Relaxed structures from a DFT study of an O vacancy near the interface of HfO2/SiO2 on Si(110)

They can include metastable forms and reference structures, such as a clean host or a free molecule. Learned potentials proposed many of the starting structures, and made any amorphous part.

A periodic cell (H4Hf34O129Si122, charge +1, net moment 1 μB), relaxed in r2SCAN:
289
Lattice="10.8885 0 0 0 11.549 0 -0.6497 0.8591 35.8661" pbc="T T T"
Si 2.401 5.853 0.135
Si 6.714 7.964 0.233
Si 2.537 9.854 0.237
Si 6.76 3.949 0.317
Si 8.018 5.987 0.256
Si 1.172 7.903 0.299
Si 7.909 10.024 0.306
Si 1.223 0.22 0.529
Si 6.502 0.365 0.492
Si 8.105 2.038 0.479
Si 2.579 2.127 0.451
Si 1.11 3.939 0.504
Si 3.935 5.956 2.047
Si 5.362 4.059 2.246
Si 5.314 7.9 2.158
Si 3.895 9.793 2.203
Si 9.336 9.842 2.241
Si 3.941 2.17 2.349
Si 9.343 5.968 2.251
Si 10.729 7.904 2.268
Si 5.192 0.196 2.377
Si 10.771 0.16 2.426
Si 9.444 2.089 2.381
Si 10.704 4.047 2.417
Si 2.608 5.977 4.085
Si 6.633 7.884 4.136
Si 6.657 0.176 4.22
Si 2.561 2.148 4.245
Si 8.002 2.11 4.229
Si 6.677 4.062 4.199
Si 8.024 5.986 4.192
Si 1.206 7.882 4.191
Si 2.585 9.785 4.183
Si 8.01 9.798 4.189
Si 1.264 0.176 4.277
Si 1.225 4.078 4.276
Si 5.306 0.189 6.134
Si 10.749 0.183 6.139
Si 3.96 2.127 6.134
Si 9.393 2.119 6.147
Si 5.311 4.054 6.113
Si 3.939 5.97 6.066
Si 9.386 5.979 6.121
Si 5.306 7.881 6.075
Si 10.768 7.884 6.14
Si 3.961 9.803 6.112
Si 9.386 9.801 6.122
Si 10.748 4.058 6.195
Si 6.673 4.045 8.038
Si 2.612 5.954 8.042
Si 8.028 5.975 8.036
Si 6.647 7.88 8.005
Si 8.012 9.799 8.049
Si 1.261 11.732 8.009
Si 6.667 0.193 8.054
Si 2.608 2.122 8.055
Si 8.034 2.122 8.079
Si 1.242 4.041 8.116
Si 1.262 7.894 8.056
Si 2.618 9.812 8.058
Si 9.458 5.991 9.907
Si 5.286 7.876 9.926
Si -0.152 11.718 9.851
Si 3.941 2.128 10
Si 9.451 2.115 9.981
Si 5.359 4.021 9.99
Si 3.96 5.923 10.001
Si -0.093 7.91 9.977
Si 3.948 9.815 10.03
Si 9.392 9.805 9.964
Si 5.307 11.74 9.974
Si -0.112 4.064 10.06
Si 1.17 11.722 11.732
Si 2.438 2.144 11.84
Si 6.923 4.016 11.791
Si 8.145 6.003 11.811
Si 6.733 7.869 11.758
Si 8.157 2.033 11.944
Si 1.289 7.863 11.897
Si 8.069 9.805 11.928
Si 6.711 11.749 11.854
Si 2.608 5.947 11.964
Si 2.562 9.838 11.978
Si 1.109 4.06 12.11
Si 5.43 4.096 13.497
Si 5.231 0.399 13.643
Si 3.913 2.314 13.585
Si 5.425 8.046 13.659
Si -0.06 11.651 13.692
Si 4.14 6.018 13.769
Si 9.352 6.002 13.82
Si -0.001 7.797 13.834
Si 9.527 9.662 13.823
Si 4.109 9.928 13.784
Si 9.319 1.883 14.035
Si 10.5 3.977 14.1
O 1.31 11.672 14.679
H 5.968 0.534 14.916
H 8.363 6.181 14.925
O 6.445 8.512 14.868
O 3.322 2.771 15.097
O 5.675 3.951 15.176
O 3.536 5.481 15.248
O 0.869 7.945 15.263
O 8.863 9.334 15.32
O 8.331 1.501 15.367
O 3.952 9.754 15.44
O 0.245 4.146 15.647
Si 4.135 4.036 15.779
Si 7.384 9.2 15.966
Si 1.329 11.544 16.275
O 7.121 10.769 16.407
Si 7.717 0.7 16.627
Si 0.971 8.678 16.694
O 0.44 10.229 16.656
O 0.626 1.303 16.878
Si 3.532 9.966 16.969
O 2.767 11.408 16.977
Si -0.212 4.321 17.168
O 7.199 8.287 17.267
O 2.489 8.747 17.259
O 4.087 3.938 17.368
O 9.497 5.408 17.413
O 6.68 1.499 17.57
O 9.068 0.489 17.679
O 9.964 3.011 17.833
O 0.078 7.951 17.801
Si 10.386 1.492 17.983
O 1.042 4.765 18.084
O 4.62 10.006 18.172
O 7.125 5.728 18.72
Si 8.73 5.662 18.797
Hf 6.859 7.815 19.136
Si 6.631 1.792 19.188
O 8.995 7.258 19.201
Hf 3.916 3.895 19.29
Si 10.526 7.837 19.336
O -0.089 0.918 19.437
O 7.479 3.102 19.502
Hf 9.07 10.884 19.543
O 5.12 2.104 19.737
Si 1.184 5.195 19.663
O 7.736 9.508 19.657
O 2.752 5.447 19.841
O 4.84 8.01 19.753
Si 4.373 9.63 19.766
O 7.313 0.528 19.982
O 0.477 6.634 20.013
O 10.44 9.279 20.084
O 9.11 4.92 20.188
O 2.865 9.952 20.215
O 2.853 2.711 20.498
O 0.581 3.93 20.511
O 5.08 4.948 20.485
Hf 7.054 4.564 20.789
O 5.388 10.26 20.839
O 6.787 6.748 21.042
Hf 1.224 1.582 21.1
O 9.085 11.173 21.446
Hf 4.542 6.776 21.519
Hf 4.365 2.12 21.88
Hf 6.968 11.015 21.906
O 2.894 0.655 21.956
O 3.082 8.044 22.039
O 6.206 3.155 22.074
Hf 10.177 4.326 22.07
O 0.613 11.274 22.05
Hf 2.443 10.134 22.187
O 9.626 7.51 22.29
Hf 10.004 9.47 22.351
O 8.116 4.967 22.538
O 5.383 0.58 22.642
O 7.771 9.229 22.568
O 3.392 5.622 22.748
O 0.912 2.478 22.841
O 0.547 5.52 22.849
Hf 7.791 7.142 22.822
O 0.971 8.88 23.038
O 5.627 7.427 23.145
O 7.877 0.979 23.19
Hf 9.971 0.972 23.204
O 9.386 2.977 23.372
Hf 1.733 7.01 23.405
O 3.647 2.982 23.599
Hf 7.369 2.99 23.769
O 3.722 10.063 23.799
O 9.614 10.606 23.935
O 5.91 4.668 24.467
Hf 3.946 4.894 24.518
Hf 4.82 8.522 24.638
O 6.253 10.184 24.564
Hf 4.854 11.728 24.597
Hf 1.828 2.357 24.718
O 8.261 6.658 24.776
O 3.288 7.129 24.785
O 0.19 1.139 24.938
O 6.042 1.832 24.875
O 3.064 0.865 25.254
O 2.046 4.319 25.269
O 0.64 6.771 25.291
Hf 8.175 10.403 25.499
O 7.818 3.517 25.727
O 5.799 7.104 26.006
O 9.621 9.104 25.968
Hf 7.064 5.436 26.08
Hf 9.756 7.23 26.101
O 8.805 12.059 26.256
O 4.477 9.261 26.584
O 3.834 5.45 26.657
O 5.123 11.798 26.655
Hf 6.381 2.349 26.809
Hf 1.687 5.709 26.814
O 1.509 2.087 26.869
Hf -0.179 12.111 26.962
O 4.341 2.584 27.234
O 7.311 9.876 27.202
O 1.654 10.87 27.339
Hf 3.156 0.835 27.426
O 8.503 6.139 27.359
O 6.162 4.28 27.499
O 0.059 4.691 27.534
Hf 4.396 7.374 27.475
O 2.385 7.602 27.553
O -0.151 7.387 27.956
Hf 5.617 10.268 27.974
Hf 1.037 9.064 28.243
O 10.334 1.793 28.392
Hf 4.304 4.219 28.445
O 10.285 10.5 28.39
O 6.788 1.44 28.49
O 2.36 4.586 28.472
Hf 0.936 3.056 28.677
Hf 9.707 5.672 28.998
O 4.822 6.1 29.048
O 5.242 8.55 28.951
O 4.181 11.467 29.042
O 2.54 1.872 29.264
O 8.189 4.622 29.738
Si 9.506 10.648 29.822
O 8 11.224 29.811
Si 7.26 1.105 29.995
O 1.714 8.989 30.03
O 0.122 4.347 30.116
O 4.635 3.33 30.311
O 9.365 9.145 30.308
Hf 4.027 1.188 30.61
O 8.281 2.185 30.591
Hf 5.329 7.255 30.646
O 9.691 6.716 30.671
O -0.434 11.514 30.799
O 5.952 0.926 30.916
O 7.208 7.655 30.95
Si 8.126 3.725 31.075
Si 8.779 7.933 31.188
O 3.955 8.424 31.379
Si 2.356 8.497 31.458
O 0.415 2.319 31.603
Si 0.015 3.897 31.692
Si 5.162 4.059 31.719
O 4.841 5.618 31.721
O 1.77 7.035 31.838
O 6.752 3.872 31.899
Si -0.23 0.898 32.091
O 9.352 4.052 32.107
O 3.248 11.769 32.112
O 1.078 4.664 32.629
O 1.926 9.504 32.634
O 8.947 8.361 32.739
O 4.377 3.096 32.789
O 9.265 1.098 32.88
Si 1.268 6.209 33.128
Si 2.24 11.011 33.126
O 0.828 11.785 33.096
O -0.198 6.65 33.607
Si 9.564 7.696 34.058
Si 4.338 3.045 34.425
O 2.261 6.425 34.413
Si 8.958 1.145 34.464
O 2.733 10.918 34.675
O 8.131 2.485 34.872
O 2.796 3.057 34.902
O 5.108 4.396 34.915
O 8.421 6.879 34.856
H 5.156 8.793 34.912
O 8.187 11.319 34.865
O 5.026 1.678 34.972
O 10.247 8.841 34.978
O -0.513 1.269 35.194
H -0.487 4.622 35.233

A periodic cell (H4Hf34O129Si122, charge +1, net moment 1 μB), relaxed in r2SCAN:
289
Lattice="10.8885 0 0 0 11.549 0 -0.6497 0.8591 35.8661" pbc="T T T"
Si 2.411 5.863 0.13
Si 6.729 7.986 0.242
Si 2.544 9.876 0.236
Si 6.772 3.969 0.323
Si 8.029 6.006 0.273
Si 1.185 7.919 0.296
Si 7.923 10.049 0.31
Si 1.232 0.244 0.522
Si 6.513 0.391 0.488
Si 8.121 2.059 0.478
Si 2.589 2.151 0.46
Si 1.115 3.959 0.517
Si 3.947 5.976 2.049
Si 5.326 7.922 2.167
Si 3.907 9.816 2.204
Si 9.347 9.865 2.248
Si 5.374 4.079 2.253
Si 9.353 5.993 2.266
Si 10.743 7.927 2.27
Si 5.207 0.219 2.377
Si 10.781 0.185 2.425
Si 9.452 2.113 2.387
Si 3.952 2.191 2.359
Si 10.713 4.071 2.43
Si 2.622 6.001 4.093
Si 6.668 0.2 4.224
Si 8.013 2.133 4.238
Si 6.688 4.086 4.208
Si 8.034 6.012 4.205
Si 1.22 7.907 4.195
Si 6.643 7.909 4.15
Si 2.599 9.81 4.189
Si 8.023 9.822 4.198
Si 1.274 0.2 4.281
Si 2.573 2.171 4.256
Si 1.237 4.103 4.287
Si 5.319 0.215 6.141
Si 3.972 2.153 6.146
Si 5.324 4.08 6.124
Si 3.952 5.996 6.077
Si 9.397 6.007 6.133
Si -0.107 7.911 6.146
Si 5.319 7.909 6.096
Si 3.972 9.831 6.124
Si 9.398 9.827 6.132
Si 10.762 0.209 6.151
Si 9.406 2.146 6.159
Si 10.761 4.086 6.208
Si 1.272 0.211 8.028
Si 6.687 4.072 8.05
Si 8.04 6.005 8.048
Si 6.657 7.91 8.032
Si 6.68 0.221 8.06
Si 8.05 2.149 8.094
Si 2.619 2.15 8.069
Si 1.256 4.071 8.129
Si 2.627 5.984 8.056
Si 1.275 7.922 8.064
Si 2.631 9.841 8.073
Si 8.026 9.828 8.062
Si 9.473 6.024 9.917
Si -0.13 11.746 9.882
Si 9.468 2.143 10
Si 3.951 2.157 10.015
Si 5.369 4.051 10
Si 3.973 5.955 10.02
Si -0.075 7.942 9.987
Si 5.302 7.909 9.963
Si 3.959 9.846 10.049
Si 9.409 9.835 9.978
Si 5.318 11.769 9.979
Si -0.099 4.096 10.073
Si 6.932 4.05 11.796
Si 8.156 6.035 11.817
Si 6.748 7.905 11.806
Si 1.185 11.752 11.776
Si 2.449 2.177 11.86
Si 1.308 7.897 11.908
Si 8.09 9.84 11.944
Si 6.726 11.78 11.852
Si 8.163 2.066 11.957
Si 2.621 5.978 11.985
Si 2.589 9.87 12.013
Si 1.119 4.092 12.124
Si 5.447 4.131 13.508
Si 5.253 0.445 13.64
Si 3.927 2.353 13.601
Si 5.452 8.065 13.727
Si -0.053 11.701 13.739
Si 4.152 6.046 13.794
Si 9.361 6.032 13.822
Si 0.01 7.824 13.836
Si 9.548 9.7 13.842
Si 4.152 9.966 13.82
Si 9.312 1.925 14.057
Si 10.501 4.004 14.105
O 1.292 11.757 14.754
H 6.008 0.617 14.896
H 8.365 6.219 14.917
O 6.434 8.466 14.998
O 3.357 2.799 15.12
O 5.708 3.982 15.182
O 3.562 5.502 15.273
O 0.887 7.937 15.263
O 8.863 9.356 15.325
O 8.346 1.583 15.421
O 3.998 9.835 15.479
O 0.228 4.141 15.661
Si 4.174 4.061 15.806
Si 7.4 9.258 16.003
Si 1.306 11.557 16.346
O 7.122 10.84 16.363
Si 7.7 0.762 16.651
Si 0.993 8.67 16.692
O 0.443 10.21 16.656
O 0.576 1.262 17.014
Si 3.539 9.991 17.001
O 2.747 11.412 17.043
Si -0.252 4.365 17.169
O 2.516 8.744 17.242
O 9.393 5.404 17.341
O 4.148 3.968 17.394
O 7.282 8.487 17.403
O 6.605 1.5 17.582
O 9.006 0.543 17.761
O 0.1 7.942 17.802
O 9.977 3.063 17.899
O 0.964 4.95 18.048
Si 10.345 1.535 18.105
O 4.623 10.008 18.221
Si 8.657 5.704 18.728
O 7.053 5.79 18.693
Si 6.53 1.772 19.2
O 8.974 7.285 19.156
Hf 6.836 7.844 19.202
Hf 3.771 3.823 19.291
Si 10.499 7.873 19.321
O 7.4 3.071 19.509
O -0.255 0.974 19.6
Si 1.174 5.296 19.632
Hf 8.94 10.915 19.617
O 5.013 2.085 19.746
O 4.805 7.944 19.724
O 2.749 5.512 19.803
Si 4.308 9.547 19.779
O 7.179 0.49 20.012
O 10.363 9.324 20.048
O 7.641 9.486 20.031
O 9.036 4.947 20.111
O 0.463 6.716 20.062
O 2.772 9.82 20.144
O 0.542 4.055 20.484
O 5.028 4.86 20.537
Hf 7.007 4.556 20.772
Hf 1.464 1.588 20.95
O 2.911 2.988 20.963
O 5.237 10.122 20.977
O 6.751 6.734 21.055
Hf 4.518 6.704 21.499
O 9.021 11.188 21.526
O 3.019 0.577 21.724
Hf 4.451 2.169 21.924
Hf 10.093 4.481 21.955
Hf 6.879 10.843 21.984
O 0.642 11.261 21.973
O 6.279 3.1 22.089
O 3.105 8.007 22.067
Hf 2.427 10.077 22.115
O 9.533 7.453 22.15
Hf 9.999 9.399 22.317
O 8.086 4.992 22.517
O 5.441 0.566 22.643
O 0.87 2.292 22.728
O 9.281 2.785 22.771
O 3.37 5.585 22.775
O 0.491 5.495 22.928
Hf 7.756 7.081 22.877
O 0.946 8.786 22.931
O 7.874 9.235 22.875
O 5.62 7.393 23.14
Hf 10.094 0.864 23.185
Hf 1.735 6.956 23.425
O 7.97 0.728 23.53
O 3.664 2.92 23.687
Hf 7.424 2.83 23.764
O 3.614 10.056 23.785
O 9.897 10.559 23.952
O 6.126 10.19 24.391
O 5.929 4.594 24.457
Hf 3.973 4.858 24.532
Hf 4.738 11.727 24.546
Hf 4.762 8.519 24.59
Hf 1.781 2.388 24.684
O 8.321 6.472 24.752
O 3.276 7.095 24.819
O 0.055 1.3 24.95
O 6 1.796 24.86
O 2.93 0.83 25.198
O 2.033 4.337 25.239
Hf 8.132 10.473 25.205
O 0.654 6.806 25.308
O 7.878 3.42 25.655
O 9.379 9.002 25.775
O 5.829 7.047 25.952
Hf 7.077 5.364 26.053
Hf 9.73 7.202 26.1
O 8.783 12.006 26.247
O 4.48 9.228 26.526
O 3.873 5.407 26.639
O 5.01 11.758 26.575
O 1.494 2.105 26.831
Hf 6.379 2.243 26.784
Hf 1.719 5.718 26.795
O 7.219 9.954 26.915
Hf -0.255 12.107 26.954
O 4.35 2.534 27.233
O 1.609 10.849 27.302
Hf 3.093 0.805 27.387
O 8.48 6.108 27.364
Hf 4.445 7.366 27.425
O 6.226 4.155 27.481
O 0.075 4.741 27.523
O 2.411 7.572 27.584
Hf 5.659 10.303 27.906
O -0.196 7.45 27.953
Hf 1.055 9.052 28.251
O 6.696 1.151 28.413
O 10.302 1.815 28.36
Hf 4.336 4.193 28.413
O 2.387 4.557 28.443
O 10.262 10.476 28.367
Hf 0.935 3.059 28.636
O 5.328 8.546 28.872
Hf 9.702 5.669 28.996
O 4.907 6.074 28.978
O 4.113 11.426 28.987
O 2.487 1.838 29.233
O 8.195 4.593 29.71
Si 9.515 10.61 29.815
O 7.977 11.11 29.829
Si 7.207 0.986 29.951
O 1.716 8.992 30.044
O 0.122 4.317 30.098
O 4.615 3.283 30.285
O 9.468 9.114 30.338
O 8.208 2.127 30.459
Hf 3.981 1.138 30.553
Hf 5.38 7.244 30.576
O 9.703 6.677 30.691
O -0.456 11.543 30.755
O 5.905 0.85 30.88
O 7.247 7.672 30.907
Si 8.11 3.653 31.014
Si 8.813 7.917 31.194
O 3.982 8.385 31.304
Si 2.388 8.467 31.446
O 0.447 2.292 31.622
O 4.892 5.599 31.642
Si 0.012 3.861 31.675
Si 5.162 4.03 31.682
O 1.794 7.007 31.829
O 6.746 3.795 31.854
Si -0.234 0.877 32.078
O 9.334 3.955 32.054
O 3.21 11.766 32.086
O 1.043 4.656 32.623
O 8.935 8.349 32.748
O 2.004 9.455 32.655
O 4.367 3.131 32.792
O 9.259 1.104 32.863
Si 1.267 6.197 33.121
Si 2.237 10.984 33.116
O 0.79 11.692 33.067
O -0.192 6.662 33.6
Si 9.572 7.702 34.067
Si 4.346 3.078 34.425
O 2.259 6.409 34.408
Si 8.977 1.164 34.455
O 2.729 10.944 34.668
O 8.155 2.503 34.874
O 2.806 3.088 34.914
O 5.121 4.426 34.919
O 8.442 6.884 34.879
H 5.168 8.811 34.923
O 8.211 11.34 34.875
O 5.037 1.709 34.97
O -0.629 8.854 34.974
O -0.48 1.292 35.162
H -0.482 4.64 35.245

A periodic cell (H4Hf34O129Si122), relaxed in r2SCAN:
289
Lattice="10.8885 0 0 0 11.549 0 -0.6497 0.8591 35.8661" pbc="T T T"
Si 2.392 5.858 0.156
Si 6.7 7.972 0.246
Si 2.542 9.867 0.238
Si 6.75 3.961 0.332
Si 8.012 5.998 0.267
Si 1.172 7.915 0.309
Si 7.893 10.036 0.314
Si 2.574 2.14 0.445
Si 1.221 0.229 0.54
Si 6.486 0.376 0.503
Si 8.092 2.047 0.494
Si 1.094 3.946 0.518
Si 3.914 5.964 2.069
Si 5.294 7.909 2.173
Si 3.875 9.803 2.217
Si 5.344 4.069 2.259
Si 9.322 5.98 2.267
Si 10.711 7.917 2.272
Si 9.315 9.854 2.25
Si 5.17 0.209 2.385
Si 10.755 0.17 2.435
Si 9.422 2.098 2.401
Si 3.917 2.182 2.357
Si 10.682 4.056 2.43
Si 2.575 5.986 4.103
Si 6.624 0.188 4.232
Si 7.973 2.119 4.249
Si 6.646 4.072 4.218
Si 7.994 5.997 4.208
Si 1.174 7.893 4.202
Si 6.601 7.894 4.157
Si 2.553 9.796 4.194
Si 7.979 9.809 4.196
Si 1.23 0.187 4.296
Si 2.528 2.16 4.252
Si 1.189 4.089 4.296
Si 5.26 0.202 6.141
Si 3.913 2.14 6.147
Si 5.271 4.064 6.129
Si 3.896 5.979 6.086
Si 9.342 5.99 6.146
Si 5.262 7.892 6.096
Si 10.726 7.895 6.147
Si 3.916 9.815 6.129
Si 9.341 9.812 6.134
Si 10.707 0.194 6.157
Si 9.351 2.13 6.178
Si 10.706 4.069 6.216
Si 1.205 0.195 8.036
Si 6.588 7.889 8.034
Si 6.612 0.206 8.061
Si 2.551 2.135 8.068
Si 7.983 2.13 8.11
Si 1.183 4.055 8.147
Si 6.621 4.054 8.061
Si 2.56 5.964 8.06
Si 7.973 5.988 8.058
Si 1.209 7.905 8.065
Si 2.568 9.824 8.075
Si 7.953 9.809 8.053
Si 9.38 6.01 9.944
Si 10.672 11.727 9.877
Si 3.874 2.139 10.015
Si 9.379 2.124 10.033
Si 5.294 4.03 10.008
Si 3.892 5.929 10.027
Si -0.158 7.927 9.975
Si 5.231 7.881 9.965
Si 3.9 9.827 10.044
Si 9.322 9.815 9.968
Si 5.254 11.757 9.981
Si 10.69 4.077 10.083
Si 2.327 2.166 11.826
Si 6.841 4.027 11.818
Si 6.652 7.886 11.826
Si 1.105 11.718 11.758
Si 8.069 6.008 11.861
Si 1.224 7.886 11.884
Si 8.007 9.82 11.936
Si 6.662 11.78 11.855
Si 8.102 2.064 12.022
Si 2.487 5.932 11.962
Si 2.528 9.855 11.997
Si 0.982 4.055 12.145
Si 5.323 4.114 13.507
Si 5.163 0.478 13.613
Si 3.794 2.34 13.559
Si 5.284 8.007 13.715
Si -0.132 11.684 13.716
Si 3.992 6.008 13.767
Si -0.081 7.777 13.803
Si 9.451 9.665 13.841
Si 4.071 9.989 13.825
Si 9.292 5.972 13.87
Si 9.217 1.836 14.17
Si 10.452 3.955 14.242
O 1.206 11.857 14.718
H 5.883 0.896 14.823
H 8.309 6.217 14.965
O 6.25 8.171 15.031
O 3.233 2.765 15.092
O 5.569 3.969 15.184
O 0.862 7.827 15.188
O 8.638 9.28 15.231
O 3.417 5.468 15.256
O 8.276 1.288 15.447
O 3.745 9.925 15.444
O 0.336 4.191 15.717
Si 4.031 4.029 15.789
Si 7.176 9.152 15.918
O 6.633 10.692 15.967
Si 1.064 11.599 16.307
O 0.33 10.153 16.386
Si 0.894 8.653 16.571
Si 7.55 11.902 16.594
O 0.129 1.168 16.924
Si 3.327 10.064 16.98
O 2.479 11.456 17.093
O 2.371 8.763 17.23
Si 0.078 4.5 17.278
O 3.968 3.918 17.385
O 9.54 5.29 17.433
O 7.152 8.461 17.368
O 6.605 1.317 17.524
O 8.569 11.059 17.538
O -0.08 8.011 17.664
O 1.224 5.398 18.008
O 4.455 10.057 18.148
Si 10.307 1.712 18.318
O -0.001 3.229 18.251
Si 8.738 5.717 18.744
O 7.142 5.827 18.68
Si 6.603 1.795 19.077
O 9.045 7.3 19.202
Hf 6.915 7.916 19.201
Si 10.515 8.051 19.231
O 7.354 3.186 19.315
Hf 3.869 3.919 19.318
Hf 9.109 11.189 19.427
O 0.255 0.88 19.571
Si 1.381 5.693 19.619
O 5.086 2.108 19.682
O 4.845 7.982 19.692
Si 4.242 9.548 19.691
O 2.98 5.722 19.858
O 7.262 0.601 19.988
O 0.713 7.13 19.99
O 10.366 9.481 19.964
O 7.657 9.601 19.956
O 9.09 4.944 20.131
O 2.731 9.797 20.174
O 0.721 4.548 20.529
O 2.878 2.753 20.584
O 5.106 4.802 20.571
Hf 7.099 4.541 20.755
O 5.188 10.201 20.826
O 6.758 6.7 21.036
Hf 1.546 1.309 21.088
Hf 4.546 6.7 21.442
O 9.062 11.299 21.525
Hf 6.943 10.761 21.622
Hf 4.567 2.078 21.824
Hf 10.182 4.596 21.942
O 3.18 12.024 21.859
O 6.38 3.059 22.036
O 0.731 11.153 22.048
O 9.589 7.451 22.084
O 3.137 7.981 22.067
Hf 10.012 9.442 22.216
Hf 2.509 9.966 22.182
O 5.663 0.547 22.583
O 9.394 2.822 22.643
O 8.147 5.006 22.551
O 7.843 9.211 22.642
O 0.961 2.205 22.739
O 3.415 5.586 22.754
Hf 7.796 7.122 22.821
O 0.96 8.756 22.961
O 0.511 5.513 23.09
O 5.653 7.421 23.111
Hf 10.08 0.871 23.22
O 3.712 2.923 23.508
Hf 1.786 6.965 23.473
Hf 7.545 2.913 23.731
O 3.78 10.028 23.799
O 8.18 0.946 23.885
O 9.811 10.496 23.902
O 6.003 4.686 24.419
Hf 4.038 4.836 24.479
Hf 4.954 11.72 24.517
Hf 4.903 8.508 24.627
O 6.277 10.161 24.571
Hf 1.889 2.314 24.674
O 6.014 1.92 24.802
O 8.371 6.697 24.758
O 3.365 7.088 24.821
O 0.181 1.194 24.969
O 3.125 0.838 25.195
O 2.131 4.272 25.235
O 0.727 6.834 25.377
Hf 8.267 10.541 25.374
O 7.97 3.508 25.63
Hf 7.174 5.437 26.012
O 5.899 7.086 25.992
O 9.675 9.196 25.988
Hf 9.817 7.327 26.128
O 8.884 12.034 26.449
O 3.936 5.399 26.63
O 4.516 9.223 26.585
O 5.212 11.787 26.584
Hf 6.472 2.328 26.737
O 1.6 2.073 26.843
Hf 1.798 5.675 26.785
O 7.348 9.871 27.045
Hf -0.104 12.085 27.017
O 4.43 2.56 27.192
O 8.589 6.136 27.335
O 1.744 10.848 27.323
Hf 3.246 0.814 27.375
O 6.275 4.248 27.414
O 0.167 4.699 27.542
Hf 4.487 7.335 27.45
O 2.467 7.536 27.599
Hf 5.71 10.231 27.905
O -0.127 7.445 28.001
Hf 1.137 9.05 28.247
Hf 4.421 4.183 28.406
O -0.483 10.475 28.448
O 6.81 1.5 28.478
O -0.43 1.774 28.451
O 2.481 4.564 28.461
Hf 1.045 3.057 28.666
O 5.351 8.518 28.925
Hf 9.788 5.679 28.98
O 4.944 6.059 29.013
O 4.268 11.445 28.99
O 2.625 1.842 29.236
O 8.266 4.618 29.709
O 8.058 11.242 29.711
Si 9.548 10.631 29.827
Si 7.308 1.109 29.957
O 0.204 4.333 30.112
O 1.765 8.987 30.053
O 4.696 3.29 30.294
O 9.323 9.143 30.317
Hf 4.094 1.144 30.57
O 8.326 2.179 30.579
Hf 5.379 7.229 30.619
O 9.755 6.711 30.67
O -0.431 11.488 30.846
O 6.018 0.89 30.898
Si 8.176 3.726 31.046
O 7.25 7.575 30.984
Si 8.814 7.902 31.194
O 4.006 8.398 31.366
Si 2.41 8.49 31.474
O 0.449 2.308 31.631
Si 0.062 3.889 31.686
Si 5.201 4.043 31.697
O 4.854 5.595 31.687
O 6.797 3.883 31.866
O 1.802 7.041 31.871
Si -0.21 0.893 32.115
O 9.396 4.054 32.086
O 3.28 11.778 32.102
O 1.106 4.664 32.642
O 8.98 8.344 32.742
O 2 9.505 32.652
O 4.418 3.105 32.791
O 9.282 1.109 32.899
Si 1.289 6.206 33.148
Si 2.28 11.022 33.129
O 0.855 11.774 33.114
O -0.18 6.639 33.634
Si 9.578 7.688 34.071
Si 4.342 3.062 34.423
O 2.271 6.421 34.443
Si 8.953 1.154 34.476
O 2.757 10.939 34.689
O 8.127 2.494 34.89
O 2.796 3.073 34.898
O 5.104 4.413 34.927
O 8.426 6.887 34.874
H 5.141 8.799 34.926
O 8.171 11.332 34.872
O 5.021 1.692 34.979
O 10.253 8.845 34.982
O -0.522 1.267 35.212
H -0.505 4.631 35.248
